Relaxed surfaces of Ti2S3 (C2/m)

Miller indices refer to the conventional cell with roughly a = 5.9 Å, b = 10.2 Å, c = 6.0 Å, beta = 109.1°. A slab's termination, or an adsorbate's site, needn't be the most stable one. Unless it was free, the lattice is the bulk crystal's, which may come from another functional.

A (131) slab (60 S and 40 Ti atoms, net moment 1.3 μB), relaxed in r2SCAN:
100
Lattice="10.3142 0 0 3.4239 13.8745 0 0 0 24.5843" pbc="T T F"
S 8.702 12.212 6.99
S 1.801 5.228 7.062
S 11.989 12.206 7.122
S 5.108 5.259 7.158
S 12.054 8.661 7.249
S 1.803 1.637 7.314
S 8.669 1.64 7.349
S 5.159 1.733 7.282
S 8.645 8.585 7.32
S 8.602 5.276 7.426
S 5.181 8.555 7.374
S 5.178 12.203 7.417
Ti 6.919 0.024 7.598
Ti 3.452 3.476 7.608
Ti 10.341 10.365 7.589
Ti 3.417 6.913 7.654
Ti 6.852 6.872 7.689
Ti 10.415 6.883 7.659
Ti 3.43 13.819 7.67
Ti 6.968 13.788 7.666
Ti 12.005 8.669 9.73
Ti 5.243 1.71 9.795
Ti 1.665 1.802 9.85
Ti 8.537 1.763 9.837
S 6.833 3.472 9.847
S 10.35 3.47 9.788
Ti 5.179 8.804 9.846
S 6.948 10.454 9.794
S 10.313 13.785 9.844
S 3.482 3.497 9.866
Ti 8.618 5.012 9.91
S 3.439 6.946 9.932
Ti 8.528 8.743 9.869
S 3.39 10.416 9.863
S 10.324 10.456 9.855
Ti 5.178 11.943 9.918
S 6.866 13.87 9.943
S 6.872 6.909 9.962
S 10.301 6.923 9.954
S 3.446 13.842 9.951
Ti 6.871 0.092 12.154
Ti 3.49 3.366 12.204
S 12.075 8.597 12.234
Ti 10.32 10.242 12.171
S 5.123 1.646 12.276
S 1.718 1.658 12.271
S 8.614 1.701 12.285
Ti 10.315 3.403 12.292
S 1.702 5.106 12.299
S 8.598 5.149 12.313
S 5.193 5.16 12.309
S 5.121 8.63 12.26
S 8.565 8.566 12.275
Ti 6.87 10.341 12.292
S 5.175 12.115 12.309
S 8.619 12.051 12.325
Ti 6.826 3.441 12.381
Ti 3.445 6.714 12.43
Ti 3.42 10.439 12.413
S 11.979 12.084 12.351
S 6.874 6.812 14.641
S 10.294 6.839 14.633
S 3.439 13.759 14.631
S 6.868 13.772 14.622
Ti 1.698 1.795 14.675
S 3.483 3.335 14.737
S 6.834 3.309 14.718
Ti 1.779 5.044 14.747
Ti 8.651 5.005 14.735
S 3.427 6.896 14.741
Ti 8.562 8.738 14.666
S 3.416 10.226 14.73
S 10.35 10.265 14.721
Ti 5.213 11.938 14.715
Ti 8.561 11.878 14.738
S 10.301 13.736 14.652
S 10.28 3.336 14.796
Ti 5.073 5.096 14.789
S 6.792 10.227 14.79
Ti 12.05 12.012 14.855
Ti 6.772 6.893 16.919
Ti 10.31 6.862 16.915
Ti 6.888 13.809 16.895
Ti 10.323 13.768 16.931
Ti 13.639 13.798 16.926
Ti 6.864 3.33 16.977
Ti 3.397 6.783 16.986
Ti 3.399 10.316 16.995
S 1.714 1.531 17.159
S 1.647 5.166 17.235
S 8.562 8.478 17.167
S 8.559 12.127 17.21
S 5.157 5.074 17.302
S 8.513 5.17 17.271
S 12 12.02 17.335
S 5.095 12.097 17.264
S 5.208 1.548 17.426
S 8.515 1.578 17.523
S 12.065 8.476 17.462
S 5.038 8.469 17.594

A (10-1) slab (60 S and 40 Ti atoms), relaxed in r2SCAN:
100
Lattice="10.3128 0 0 0 13.8904 0 0 0 24.5218" pbc="T T F"
S 3.498 6.895 7.033
S 6.815 6.895 7.033
S 3.498 13.84 7.033
S 6.815 13.84 7.033
S 3.466 3.503 7.239
S 6.846 3.503 7.239
S 3.466 10.448 7.239
S 6.846 10.448 7.239
S 0 3.634 7.359
S 0 6.873 7.39
S 0 10.579 7.359
S 0 13.818 7.39
Ti 5.156 1.736 7.553
Ti 1.778 5.241 7.646
Ti 8.535 5.241 7.646
Ti 5.156 5.264 7.592
Ti 5.156 8.681 7.553
Ti 1.778 12.186 7.646
Ti 5.156 12.209 7.592
Ti 8.535 12.186 7.646
Ti 0 0.153 9.804
S 1.764 1.73 9.761
S 8.549 1.73 9.761
Ti 0 3.397 9.841
Ti 3.354 3.492 9.755
Ti 6.959 3.492 9.755
S 5.156 5.249 9.848
Ti 0 7.098 9.804
S 1.764 8.675 9.761
S 8.549 8.675 9.761
Ti 0 10.342 9.841
Ti 3.354 10.437 9.755
Ti 6.959 10.437 9.755
S 5.156 12.194 9.848
S 5.156 1.778 9.856
S 1.702 5.262 9.942
S 8.611 5.262 9.942
S 5.156 8.724 9.856
S 1.702 12.207 9.942
S 8.611 12.207 9.942
S 0 3.521 12.237
S 0 10.466 12.237
S 0 0.134 12.285
S 3.434 0.072 12.268
S 6.879 0.072 12.268
Ti 1.802 1.827 12.261
Ti 5.156 1.827 12.261
Ti 8.51 1.827 12.261
S 3.434 3.583 12.254
S 6.879 3.583 12.254
Ti 5.156 5.3 12.261
S 3.434 7.017 12.268
S 6.879 7.017 12.268
S 0 7.079 12.285
Ti 1.802 8.773 12.261
Ti 5.156 8.773 12.261
Ti 8.51 8.773 12.261
S 3.434 10.528 12.254
S 6.879 10.528 12.254
Ti 5.156 12.245 12.261
S 1.702 5.339 14.58
S 8.611 5.339 14.58
S 1.702 12.284 14.58
S 8.611 12.284 14.58
Ti 0 0.258 14.681
S 5.156 1.877 14.666
Ti 0 3.502 14.718
S 5.156 5.351 14.674
Ti 0 7.203 14.681
S 5.156 8.822 14.666
Ti 0 10.447 14.718
S 5.156 12.297 14.674
Ti 3.354 0.163 14.767
Ti 6.959 0.163 14.767
S 1.764 1.925 14.761
S 8.549 1.925 14.761
Ti 3.354 7.108 14.767
Ti 6.959 7.108 14.767
S 1.764 8.87 14.761
S 8.549 8.87 14.761
Ti 5.156 5.336 16.93
Ti 1.778 5.359 16.876
Ti 8.535 5.359 16.876
Ti 1.778 12.304 16.876
Ti 5.156 12.281 16.93
Ti 8.535 12.304 16.876
Ti 5.156 1.919 16.969
Ti 5.156 8.864 16.969
S 0 3.728 17.132
S 0 10.673 17.132
S 0 0.021 17.163
S 0 6.966 17.163
S 3.466 0.152 17.283
S 6.846 0.152 17.283
S 3.466 7.097 17.283
S 6.846 7.097 17.283
S 3.498 3.705 17.489
S 6.815 3.705 17.489
S 3.498 10.65 17.489
S 6.815 10.65 17.489

A (010) slab (24 S and 16 Ti atoms), relaxed in r2SCAN:
40
Lattice="5.9552 0 0 -2.0028 11.3847 0 0 0 23.4524" pbc="T T F"
S 1.844 1.335 7.348
S 0.132 4.357 7.348
S 3.82 7.027 7.348
S 2.108 10.05 7.348
Ti 0 0 7.876
Ti 1.976 5.692 7.876
Ti 2.978 0 9.118
Ti 0.988 2.846 9.1
Ti -1.001 5.692 9.118
Ti 2.964 8.539 9.1
S 4.876 1.535 9.207
S 3.056 4.157 9.207
S 0.897 7.228 9.207
S -0.923 9.849 9.207
Ti 0 0 10.809
S 1.993 1.425 10.847
S -0.016 4.267 10.847
Ti 1.976 5.692 10.809
S 3.969 7.118 10.847
S 1.96 9.959 10.847
Ti 2.978 0 12.643
S 4.97 1.425 12.605
S 2.961 4.267 12.605
Ti -1.001 5.692 12.643
S 0.991 7.118 12.605
S -1.018 9.959 12.605
S 1.898 1.535 14.245
S 0.078 4.157 14.245
S 3.874 7.228 14.245
S 2.054 9.849 14.245
Ti 0 0 14.335
Ti 1.976 5.692 14.334
Ti 3.966 2.846 14.352
Ti -0.013 8.539 14.352
Ti 2.978 0 15.577
Ti -1.001 5.692 15.577
S 4.822 1.335 16.105
S 3.11 4.357 16.105
S 0.843 7.027 16.105
S -0.869 10.05 16.105

A (001) slab (24 S and 16 Ti atoms), relaxed in r2SCAN:
40
Lattice="5.9552 0 0 0 10.3128 0 0 0 26.0847" pbc="T T F"
Ti 2.947 5.156 7.906
S 1.887 3.34 8.686
S 1.887 6.973 8.686
S 1.96 0 8.829
S 4.918 1.716 8.773
S 5.036 5.156 8.753
S 4.918 8.597 8.773
Ti 4.001 0 10.135
Ti 0.986 1.738 10.191
Ti 3.889 3.413 10.164
Ti 1.022 5.156 10.199
Ti 3.889 6.899 10.164
Ti 0.986 8.575 10.191
S 5.928 0 11.629
S 2.959 1.707 11.629
S 5.922 3.425 11.612
S 2.939 5.156 11.635
S 5.922 6.887 11.612
S 2.959 8.605 11.629
Ti 4.976 5.156 12.982
Ti 1.928 0 13.109
S 3.966 0 14.444
S 0.98 1.732 14.469
S 3.943 3.449 14.451
S 0.976 5.156 14.451
S 3.943 6.864 14.451
S 0.98 8.581 14.469
Ti 5.876 0 15.881
Ti 3.014 1.745 15.914
Ti 5.917 3.419 15.889
Ti 2.897 5.156 15.947
Ti 5.917 6.893 15.889
Ti 3.014 8.568 15.914
S 1.868 0 17.325
S 1.984 3.44 17.309
S 4.942 5.156 17.251
S 1.984 6.873 17.309
S 5.016 1.817 17.395
S 5.016 8.496 17.395
Ti 3.956 0 18.173

A (111) slab (48 S and 32 Ti atoms), relaxed in r2SCAN:
80
Lattice="5.9544 0 0 1.9781 17.8414 0 0 0 29.0049" pbc="T T F"
S 1.901 4.1 7.529
S 5.867 13.02 7.529
S 4.948 1.845 8.115
S 2.96 10.765 8.115
S 5.004 5.654 8.401
S 3.016 14.575 8.401
Ti 3.756 3.727 8.642
Ti 1.768 12.647 8.642
S 1.986 7.302 9.397
S 5.952 16.223 9.397
Ti 1.15 5.212 9.516
Ti 5.116 14.133 9.516
Ti 4.987 0.367 9.836
Ti 2.998 9.288 9.836
Ti 3.981 6.363 10.536
Ti 1.993 15.284 10.536
S 5.039 8.612 10.572
S 3.051 17.532 10.572
S 2.937 4.08 10.748
S 6.904 13 10.748
S 6.02 5.346 11.66
Ti 0.904 7.66 11.703
S 4.032 14.267 11.66
Ti 4.871 16.58 11.703
S 3.996 0.989 11.777
S 2.008 9.91 11.777
S 2.966 6.707 12.738
S 6.932 15.628 12.739
S 0.989 2.225 12.883
Ti 4.037 8.917 12.855
S 4.956 11.146 12.883
Ti 2.049 17.837 12.855
Ti 1.985 4.37 13.116
Ti 5.951 13.291 13.116
Ti 3.062 1.304 13.928
S 5.997 7.933 13.899
Ti 7.028 10.225 13.928
S 4.009 16.854 13.899
S 3.999 3.614 13.978
S 2.011 12.535 13.978
S 4.933 0.356 15.027
S 2.945 9.277 15.027
Ti 5.871 2.667 15.077
S 0.947 4.958 15.106
Ti 3.882 11.587 15.077
S 4.913 13.879 15.106
Ti 4.96 8.521 15.889
Ti 2.971 17.442 15.889
S 1.989 1.746 16.122
S 5.955 10.666 16.122
Ti 2.907 3.975 16.15
Ti 6.874 12.896 16.15
S 3.978 6.184 16.266
S 1.99 15.105 16.266
S 4.937 2.982 17.228
S 2.948 11.902 17.228
Ti 6.04 5.232 17.301
S 0.924 7.546 17.345
Ti 4.052 14.152 17.301
S 4.89 16.466 17.345
S 4.007 8.812 18.257
S 2.019 17.733 18.257
S 1.905 4.28 18.433
S 5.871 13.2 18.433
Ti 2.963 6.529 18.469
Ti 6.929 15.449 18.469
Ti 3.946 3.603 19.169
Ti 1.958 12.524 19.169
Ti 5.794 7.679 19.488
Ti 3.806 16.6 19.488
S 4.958 5.59 19.608
S 2.97 14.51 19.608
Ti 5.176 0.244 20.363
Ti 3.188 9.165 20.363
S 1.94 7.237 20.604
S 5.906 16.158 20.604
S 3.984 2.126 20.89
S 1.996 11.047 20.89
S 5.043 8.792 21.475
S 3.055 17.712 21.476

A (13-1) slab (48 S and 32 Ti atoms), relaxed in r2SCAN:
80
Lattice="10.3142 0 0 3.4221 12.0599 0 0 0 25.9825" pbc="T T F"
S 6.962 2.612 7.294
S 3.516 8.642 7.294
S 3.286 1.971 7.428
S 10.314 4.103 7.421
S 10.155 8.001 7.428
S 6.868 10.133 7.421
Ti 5.169 2.749 8.723
Ti 12.037 8.779 8.723
Ti 3.403 0.048 8.905
Ti 1.661 3.108 8.917
Ti 8.523 3.167 8.948
Ti 10.271 6.078 8.905
Ti 8.529 9.138 8.917
Ti 5.077 9.196 8.949
S 8.645 1.12 10.036
S 5.199 7.15 10.035
S 1.615 1.032 10.116
S 3.52 4.053 10.056
S 8.483 7.061 10.116
S 10.388 10.083 10.056
S 5.177 0.945 10.182
S 6.738 4.061 10.188
S 12.045 6.974 10.182
S 3.291 10.091 10.188
S 10.283 4.188 10.418
S 6.837 10.218 10.418
Ti 3.316 2.006 11.647
Ti 7.004 2.025 11.603
Ti 10.352 2.133 11.566
Ti 5.098 5.386 11.638
Ti 10.184 8.036 11.647
Ti 3.557 8.055 11.603
Ti 6.906 8.163 11.566
Ti 11.966 11.416 11.638
S 5.164 3.117 12.86
S 12.033 9.147 12.86
S 6.795 0.058 12.994
S 10.326 0.116 12.985
S 8.572 3.105 12.998
S 1.788 3.163 12.989
S 3.349 6.088 12.994
S 6.879 6.146 12.985
S 5.126 9.135 12.998
S 8.657 9.193 12.988
S 3.419 0.104 13.122
S 10.287 6.133 13.122
Ti 5.267 1.215 14.336
Ti 10.353 3.864 14.345
Ti 12.135 7.245 14.336
Ti 6.907 9.894 14.345
Ti 8.546 1.087 14.417
Ti 1.58 1.196 14.379
Ti 5.1 7.117 14.417
Ti 8.448 7.226 14.379
S 5.169 5.063 15.564
S 12.037 11.093 15.564
S 3.407 2.276 15.801
S 8.714 5.189 15.795
S 10.275 8.306 15.8
S 5.268 11.219 15.795
S 10.253 2.101 15.947
S 6.969 2.189 15.866
S 1.617 5.198 15.927
S 6.807 8.131 15.947
S 3.522 8.219 15.866
S 8.485 11.227 15.927
Ti 0.06 0.054 17.034
Ti 6.928 6.084 17.034
Ti 6.922 0.112 17.065
Ti 5.18 3.172 17.077
Ti 3.476 6.142 17.065
Ti 12.048 9.202 17.077
Ti 3.415 0.472 17.26
Ti 10.283 6.502 17.26
S 5.297 1.249 18.555
S 5.137 5.147 18.562
S 12.165 7.279 18.555
S 12.005 11.177 18.562
S 1.621 0.608 18.688
S 8.489 6.638 18.689

A (001) slab (12 S and 8 Ti atoms, net moment 1.2 μB), relaxed in r2SCAN with the first 10 atoms held:
20
Lattice="5.9552 0 0 -2.9776 5.1564 0 0 0 24.6975" pbc="T T F"
Ti 3.952 0 10.196
Ti 0.975 1.798 10.196
Ti 3.952 3.358 10.196
S 5.94 0 11.589
S 2.969 1.722 11.655
S -0.008 3.434 11.655
Ti 1.963 0 13.042
S 0.957 1.722 14.43
S 3.934 3.434 14.43
S 3.941 0 14.496
Ti 5.934 0 7.875
S 4.881 1.795 8.703
S 1.904 3.362 8.703
S 2.051 0 8.76
Ti 5.921 0 15.922
Ti 2.944 1.733 15.925
Ti -0.034 3.424 15.925
S 1.953 0 17.282
S 4.928 1.718 17.306
S 1.95 3.438 17.306
